Relaxed point defects in LaSrZnSbO6 (P21)

Each is one defect in a periodic cell, named by the atoms that it adds and removes. Nearby atoms may have rearranged, and its site needn't be the most stable one. Unless it was free, the lattice is the bulk crystal's, which may come from another functional.

One O vacancy (La8O47Sb8Sr8Zn8, charge +2), loosely relaxed in r2SCAN:
79
Lattice="-11.2989 0 -0.0086 -5.6503 5.6682 8.0054 5.6503 5.6682 -8.0054" pbc="T T T"
Zn -4.243 5.663 -5.967
Zn 1.437 5.671 -5.954
O -0.301 6.928 -5.973
O -5.864 6.931 -5.822
O -7.465 2.957 -4.106
Sr -1.34 5.471 -3.987
Sr -7.03 5.558 -4.046
Sr 1.434 8.414 -4.008
O -3.88 5.699 -3.923
O 1.787 5.809 -3.942
Sr -4.381 8.355 -3.922
Zn -7.111 2.851 -2.191
O 0.278 4.077 -2.247
O -5.823 6.841 -2.201
O -0.166 6.856 -2.212
Zn -1.393 2.864 -2.058
Zn -7.074 8.505 -2.051
O -5.406 4.041 -2.036
Sb -4.24 5.678 -1.993
Sb 1.414 5.678 -2.022
Zn -1.399 8.533 -2.028
O -8.615 1.539 -1.581
O -3.008 1.55 -1.612
O -8.312 4.452 -1.612
O -2.681 4.48 -1.621
O -8.675 7.213 -1.62
O -3.051 7.244 -1.648
O -8.369 10.088 -1.641
O -2.703 10.162 -1.641
La -9.939 3.01 -0.062
O -10.31 5.583 -0.071
O -10.287 11.233 -0.058
La -1.419 0.174 0.005
O -1.066 2.777 0.043
La -4.051 3.051 0.007
O -4.6 5.646 -0.027
La -7.056 5.912 -0.032
La -1.434 5.897 -0.011
O -1.009 8.436 0.036
La -9.893 8.668 -0.011
La -4.192 8.697 -0.001
O -4.615 11.223 -0.008
La -7.06 11.322 0.004
O -6.656 8.473 0.062
O -8.204 4.288 1.429
O -8.517 1.623 1.45
O -2.6 4.4 1.638
O -8.604 7.255 1.597
O -2.974 7.342 1.62
O -8.304 10.009 1.646
O -2.6 10.072 1.608
O -2.937 1.649 1.668
O -5.514 3.918 1.945
Sb -12.672 2.856 2.012
Zn -9.922 5.701 2.024
Zn -4.225 5.724 2.045
Sb -7.077 8.478 2.031
Sb -1.414 8.522 2.002
Sb -7.116 2.818 2.134
O -11.074 4.007 2.177
O -11.591 6.913 2.193
O -5.925 6.884 2.227
O -11.139 9.683 2.191
O -5.535 9.701 2.227
O -13.026 2.937 3.931
O -7.461 8.532 3.946
O -7.52 2.981 3.973
Sr -12.621 5.54 4.028
Sr -4.301 8.339 3.967
Sr -9.942 8.417 4.016
Sr -7.083 5.63 4.103
O -3.833 5.737 4.07
O -9.603 5.82 4.096
O -5.42 4.117 5.745
O -11.096 4.139 5.835
O -5.756 6.902 5.833
Sb -15.523 5.674 5.988
Sb -9.905 5.707 6.036
O -11.495 6.92 6.01

One O vacancy (La8O47Sb8Sr8Zn8), loosely relaxed in r2SCAN:
79
Lattice="-11.2989 0 -0.0086 -5.6503 5.6682 8.0054 5.6503 5.6682 -8.0054" pbc="T T T"
Zn -4.262 5.675 -5.979
Zn 1.414 5.665 -5.964
O -0.251 6.858 -5.852
O -5.955 6.885 -5.779
O -7.447 2.924 -4.063
Sr 1.408 8.346 -4.069
Sr -1.327 5.43 -4.036
Sr -7.017 5.499 -3.984
Sr -4.373 8.315 -4.014
O -3.818 5.754 -3.943
O 1.812 5.757 -3.949
O 0.238 4.114 -2.253
O -5.782 6.871 -2.256
O -0.192 6.895 -2.328
O -5.406 4.097 -2.174
O -5.379 9.743 -2.238
Zn -7.084 2.847 -2.032
Zn -1.409 2.858 -2.028
Sb -4.219 5.688 -2.03
Sb 1.385 5.709 -2.038
Zn -7.067 8.522 -2.046
Zn -1.347 8.538 -1.904
O -3.014 7.27 -1.684
O -2.646 10.133 -1.689
O -8.712 1.541 -1.591
O -3.053 1.562 -1.583
O -8.365 4.49 -1.636
O -2.686 4.479 -1.631
O -8.69 7.232 -1.645
O -8.358 10.137 -1.605
O -10.363 5.673 -0.101
O -4.598 5.659 -0.066
O -10.389 11.139 -0.089
O -4.618 11.187 -0.051
La -1.466 0.23 0
La -7.091 0.263 0.042
O -0.966 2.756 0.046
La -4.307 3.048 0.047
La -9.817 3.075 0.012
La -7.061 5.809 0.006
La -1.452 5.851 0.003
O -6.648 8.377 0.031
La -9.82 8.674 0.011
La -4.24 8.663 -0.001
O -6.737 2.807 0.145
O -0.94 8.39 0.072
O -8.7 1.585 1.539
O -8.336 4.472 1.535
O -2.978 1.675 1.613
O -2.586 4.402 1.606
O -8.617 7.322 1.619
O -2.95 7.318 1.609
O -8.225 10.053 1.615
O -2.575 10.05 1.602
Sb -12.699 2.848 1.993
Zn -9.894 5.695 2.043
Sb -12.69 8.499 2.025
Sb -7.048 8.487 2
O -5.429 4.045 2.141
Zn -4.22 5.687 2.075
Sb -7.128 2.853 2.189
O -11.113 4 2.193
O -11.57 6.889 2.246
O -5.911 6.892 2.195
O -5.457 9.635 2.2
O -11.104 9.656 2.238
O -13.07 2.944 3.919
O -7.439 8.539 3.926
Sr -12.643 5.515 4.034
Sr -7.01 5.613 3.996
Sr -9.934 8.349 4.038
Sr -4.278 8.348 4.022
O -9.502 5.776 4.088
O -3.816 5.792 4.087
O -5.432 4.075 5.625
O -5.822 6.853 5.799
O -11.467 6.859 5.864
Sb -9.884 5.669 6.002
Sb -4.264 5.653 5.988

One O vacancy (La8O47Sb8Sr8Zn8, charge +1, atomic moments summing to 0.7 μB), loosely relaxed in r2SCAN:
79
Lattice="-11.2989 0 -0.0086 -5.6503 5.6682 8.0054 5.6503 5.6682 -8.0054" pbc="T T T"
Zn -4.233 5.672 -5.965
Zn 1.422 5.676 -5.984
O -0.281 6.897 -5.863
O -5.914 6.877 -5.817
O -1.801 2.932 -4.086
O -7.452 2.968 -4.105
Sr -1.355 5.483 -4.078
Sr -7.004 5.532 -3.991
O 1.779 5.854 -3.981
Sr -4.283 8.334 -4.03
O -3.822 5.732 -3.942
O 0.185 4.142 -2.269
O -5.399 4.094 -2.206
O -5.744 6.871 -2.209
O 0.295 9.647 -2.215
O -5.36 9.735 -2.226
Zn -1.425 2.839 -2.066
Zn -7.073 2.855 -2.088
Sb -4.201 5.665 -2.021
Sb 1.397 5.723 -2.033
Zn -7.027 8.516 -2.042
Zn -1.466 8.622 -2.003
O -8.726 1.57 -1.654
O -8.385 4.506 -1.67
O -3.052 1.562 -1.601
O -2.699 4.435 -1.592
O -8.639 7.25 -1.605
O -2.909 7.168 -1.62
O -8.318 10.156 -1.641
O -2.68 10.164 -1.604
O -4.621 5.609 -0.052
O -10.297 11.239 -0.068
La -7.085 0.22 -0.026
La -1.431 0.236 -0.005
O -6.706 2.791 0.027
O -0.974 2.786 0.044
La -4.255 3.019 -0.012
La -9.849 3.057 -0.01
O -10.326 5.617 -0.047
La -7.062 5.846 -0.007
O -0.923 8.295 0.001
O -6.625 8.394 0.05
La -9.814 8.712 0.028
La -4.216 8.68 -0.008
O -4.662 11.241 -0.05
La -1.464 5.772 0.092
O -2.566 10.035 1.541
O -2.951 1.648 1.598
O -8.641 1.665 1.622
O -8.597 7.311 1.618
O -2.954 7.303 1.606
O -8.203 10.082 1.613
O -8.253 4.404 1.654
O -2.62 4.366 1.671
Sb -12.683 2.824 2.003
Sb -7.066 2.835 2.012
Zn -4.249 5.701 2.046
Sb -12.689 8.491 1.984
Sb -7.037 8.501 2.011
Zn -9.889 5.702 2.063
O -11.115 4.006 2.172
O -5.49 4.01 2.162
O -11.585 6.878 2.249
O -5.915 6.888 2.218
O -11.093 9.64 2.153
O -5.437 9.648 2.207
Sr -4.19 2.786 3.903
O -13.03 2.895 3.926
O -7.386 2.836 3.962
Sr -12.656 5.493 4.025
Sr -7.019 5.508 3.976
Sr -4.283 8.328 4.017
Sr -9.939 8.356 4.004
O -3.866 5.698 4.07
O -9.494 5.767 4.086
O -5.842 6.802 5.792
O -11.479 6.852 5.815
Sb -4.25 5.65 5.989
Sb -9.895 5.68 5.997

One O vacancy (La8O47Sb8Sr8Zn8, charge +2), relaxed in HSE06:
79
Lattice="-11.2989 0 -0.0086 -5.6503 5.6682 8.0054 5.6503 5.6682 -8.0054" pbc="T T T"
La -1.422 5.67 -8.004
Zn -4.247 5.662 -5.968
Zn 1.437 5.68 -5.951
O -0.331 6.922 -5.958
O -5.886 6.922 -5.813
O -7.478 2.966 -4.129
Sr -1.34 5.457 -3.985
Sr -7.026 5.551 -4.047
Sr 1.436 8.403 -4.008
O -3.869 5.709 -3.909
O 1.801 5.819 -3.926
Sr -4.387 8.343 -3.914
O 0.3 4.075 -2.256
Zn -7.117 2.85 -2.209
O -5.831 6.823 -2.207
O -0.168 6.836 -2.218
Zn -1.386 2.867 -2.06
Zn -7.075 8.509 -2.054
O -5.392 4.036 -2.05
Sb -4.248 5.678 -1.992
Sb 1.413 5.679 -2.017
Zn -1.398 8.535 -2.027
O -8.634 1.53 -1.572
O -3.026 1.551 -1.59
O -8.321 4.462 -1.61
O -2.684 4.494 -1.609
O -8.695 7.211 -1.603
O -3.07 7.239 -1.632
O -8.374 10.102 -1.627
O -2.708 10.177 -1.625
La -9.918 3.033 -0.057
O -10.326 5.567 -0.078
O -10.304 11.216 -0.07
La -1.42 0.2 0.003
La -4.033 3.085 0.009
O -4.616 5.634 -0.036
La -7.063 5.926 -0.032
La -1.434 5.921 -0.012
O -0.992 8.423 0.041
La -9.885 8.688 -0.002
La -4.195 8.72 -0.001
O -4.639 11.215 -0.013
O -1.041 2.763 0.051
O -6.639 8.458 0.069
O -8.51 1.636 1.439
O -8.181 4.284 1.422
O -2.572 4.4 1.618
O -8.6 7.274 1.591
O -2.973 7.357 1.606
O -8.28 10.007 1.629
O -2.58 10.075 1.591
O -2.929 1.668 1.652
O -5.513 3.883 1.943
Sb -12.665 2.856 2.008
Zn -9.928 5.711 2.03
Zn -4.226 5.722 2.044
Sb -7.066 8.478 2.027
Sb -1.411 8.523 1.992
Sb -7.122 2.819 2.138
O -11.066 3.985 2.185
O -11.617 6.908 2.201
O -5.947 6.872 2.237
O -11.132 9.657 2.193
O -5.524 9.682 2.232
O -13.039 2.95 3.915
O -7.473 8.546 3.931
O -7.535 2.994 3.965
Sr -12.624 5.53 4.029
Sr -4.306 8.329 3.968
Sr -9.944 8.409 4.02
Sr -7.082 5.626 4.111
O -3.823 5.747 4.082
O -9.593 5.834 4.116
O -5.397 4.108 5.737
O -11.081 4.14 5.823
O -5.76 6.883 5.827
Sb -15.527 5.674 5.987
Sb -9.911 5.711 6.043
O -11.501 6.904 6.008

One O vacancy (La8O47Sb8Sr8Zn8, charge +1, atomic moments summing to 0.6 μB), relaxed in HSE06:
79
Lattice="-11.2989 0 -0.0086 -5.6503 5.6682 8.0054 5.6503 5.6682 -8.0054" pbc="T T T"
Zn -4.257 5.676 -5.975
Zn 1.428 5.667 -5.955
O -0.266 6.878 -5.873
O -5.927 6.905 -5.794
O -1.825 2.942 -4.079
O -7.469 2.969 -4.119
Sr -7.012 5.535 -4.029
Sr -1.367 5.516 -4.008
Sr -4.284 8.318 -3.992
Sr 1.363 8.33 -4.02
O -3.892 5.676 -3.905
O 1.823 5.763 -3.907
Zn -7.12 2.839 -2.169
O 0.292 4.067 -2.227
O -5.833 6.828 -2.214
O -0.161 6.83 -2.221
Zn -1.394 2.856 -2.061
O -5.407 4.038 -2.058
Zn -7.064 8.523 -2.075
Zn -1.389 8.531 -2.075
Sb -4.262 5.675 -1.99
Sb 1.413 5.664 -2.003
O -3.059 7.231 -1.661
O -3.059 1.562 -1.568
O -8.329 4.453 -1.569
O -2.71 4.483 -1.583
O -8.695 7.204 -1.594
O -8.352 10.137 -1.605
O -8.659 1.548 -1.527
O -10.336 5.577 -0.067
O -10.332 11.216 -0.078
La -7.085 0.087 0.019
La -1.438 0.211 -0.014
La -9.9 3.052 0.005
La -4.102 3.098 0.028
O -4.639 5.649 -0.039
La -7.085 5.939 -0.014
La -1.434 5.917 -0.016
O -0.997 8.419 0.037
La -9.886 8.704 -0.013
La -4.206 8.708 -0.02
O -4.655 11.182 -0.049
O -1.005 2.741 0.057
O -6.632 8.448 0.059
O -8.606 1.622 1.57
O -2.953 1.668 1.62
O -8.237 4.404 1.557
O -2.562 4.401 1.586
O -8.612 7.325 1.588
O -2.976 7.355 1.601
O -8.258 10.039 1.607
O -2.578 10.072 1.585
Sb -12.689 2.845 2.011
Sb -7.052 2.838 1.98
Zn -9.902 5.708 2.044
Sb -7.064 8.501 2.023
Sb -1.411 8.518 1.994
O -5.419 3.973 2.112
Zn -4.227 5.712 2.074
O -11.096 3.977 2.21
O -11.617 6.9 2.2
O -5.958 6.891 2.237
O -11.123 9.648 2.188
O -5.498 9.665 2.216
O -13.113 2.945 3.907
O -7.434 2.932 3.868
Sr -12.612 5.501 4.012
Sr -7.048 5.526 4.027
Sr -4.31 8.35 3.979
Sr -9.939 8.413 4.026
O -3.781 5.816 4.102
O -9.552 5.859 4.104
O -11.036 4.103 5.749
O -5.362 4.089 5.732
O -5.794 6.848 5.792
Sb -15.528 5.683 5.986
Sb -9.907 5.697 6.016
O -11.512 6.868 5.954
O -8.339 4.506 6.346

One O vacancy (La8O47Sb8Sr8Zn8), relaxed in HSE06:
79
Lattice="-11.2989 0 -0.0086 -5.6503 5.6682 8.0054 5.6503 5.6682 -8.0054" pbc="T T T"
Zn 1.427 5.65 -5.957
Zn -4.276 5.681 -5.984
O -0.21 6.833 -5.831
O -5.967 6.887 -5.78
O -7.471 2.976 -4.112
O -1.815 3.001 -4.079
Sr -4.197 8.31 -4.055
Sr 1.301 8.273 -4.05
Sr -7.002 5.526 -4.006
Sr -1.398 5.583 -4.048
O -3.915 5.657 -3.9
O 1.838 5.706 -3.889
O 0.287 4.059 -2.189
O -5.836 6.834 -2.211
O -0.161 6.823 -2.232
Zn -7.124 2.833 -2.138
Zn -1.396 2.854 -2.059
O -5.421 4.044 -2.066
Zn -7.06 8.527 -2.089
Zn -1.38 8.531 -2.108
Sb -9.89 5.654 -1.999
Sb -4.273 5.676 -1.987
O -3.049 7.227 -1.683
O -2.732 4.475 -1.563
O -8.698 7.196 -1.59
O -8.339 10.159 -1.593
O -8.684 1.558 -1.496
O -3.076 1.568 -1.548
O -8.338 4.449 -1.536
O -10.345 5.604 -0.057
O -4.656 11.15 -0.072
O -10.361 11.198 -0.09
La -7.091 0.152 0.047
La -1.454 0.224 -0.027
O -4.653 5.664 -0.038
La -7.106 5.934 0.021
La -1.434 5.911 -0.024
O -0.986 8.409 0.036
La -9.875 8.712 -0.023
La -4.223 8.694 -0.033
O -0.974 2.728 0.066
La -9.871 3.065 0.067
La -4.147 3.114 0.052
O -6.638 8.432 0.051
O -8.676 1.594 1.64
O -2.966 1.671 1.601
O -2.548 4.406 1.57
O -8.286 4.483 1.64
O -8.629 7.372 1.601
O -2.975 7.352 1.589
O -8.237 10.063 1.6
O -2.573 10.068 1.575
Sb -6.99 2.851 1.815
Sb -12.704 2.839 2.015
Sb -7.061 8.517 2.023
Sb -1.41 8.514 1.996
Zn -9.899 5.722 2.063
Zn -4.215 5.715 2.1
O -11.115 3.969 2.235
O -5.358 4.032 2.198
O -11.625 6.892 2.215
O -5.974 6.897 2.241
O -11.117 9.639 2.192
O -5.465 9.632 2.189
O -7.36 2.883 3.772
O -13.166 2.942 3.904
Sr -7.025 5.44 3.963
Sr -12.606 5.481 4.018
Sr -9.924 8.425 4.034
Sr -4.318 8.374 3.999
O -9.531 5.889 4.108
O -3.744 5.88 4.12
O -11.01 4.084 5.702
O -5.339 4.073 5.71
O -5.821 6.821 5.767
O -11.517 6.854 5.941
Sb -9.903 5.691 6.003
Sb -4.233 5.687 5.991
O -8.325 4.498 6.316
